Relaxed surfaces of MnGeO3 (R-3)

Miller indices refer to the conventional cell with roughly a = 5.0 Å, c = 14.3 Å. A slab's termination, or an adsorbate's site, needn't be the most stable one. Unless it was free, the lattice is the bulk crystal's, which may come from another functional.

A (0001) slab with OH added as an adsorbate (Ge4HMn4O13, net moment 1 μB), relaxed in r2SCAN+U with the first 6 atoms held:
22
Lattice="5.0207 0 0 -2.5103 4.348 0 0 0 23.0012" pbc="T T F"
Mn 0.001 0.001 6.296
O 1.913 0.021 6.773
O 4.047 1.648 6.771
O 1.575 2.682 6.772
Ge 0.002 2.9 7.743
Ge 2.512 1.451 7.886
O 0.902 1.647 8.894
O -1.536 2.745 8.895
O 0.64 4.309 8.889
Mn 0.002 0.002 9.81
Mn 0.002 2.881 10.688
O 1.524 0.161 11.57
O 4.111 1.204 11.566
O 1.893 2.913 11.599
Ge 2.516 1.421 12.568
Ge 2.513 4.328 12.73
O 3.275 2.858 13.642
O 3.393 0.132 13.669
O 0.924 1.297 13.685
Mn 0.017 2.878 14.44
O 0.859 2.911 16.02
H 1.43 2.159 16.209
